Relaxed crystal structures

LiNiVO4 (Imma), relaxed in PBE+U:
{"group": "Imma", "cell": {"a": 5.83, "b": 5.976, "c": 8.248}, "sites": [["Li", "4d", 0.25, 0.25, 0.75], ["Ni", "4a", 0, 0, 0], ["V", "4e", 0, 0.25, 0.3753], ["O", "8h", 0, 0.0169, 0.2552], ["O", "8i", 0.2509, 0.25, 0.0015]]}

LiNiVO4 (Cmcm), relaxed in r2SCAN+U:
{"group": "Cmcm", "cell": {"a": 5.592, "b": 8.516, "c": 6.158}, "sites": [["Li", "4c", 0, 0.6634, 0.25], ["Ni", "4a", 0, 0, 0], ["V", "4c", 0, 0.353, 0.25], ["O", "8f", 0, 0.2383, 0.028], ["O", "8g", 0.2459, 0.481, 0.25]]}
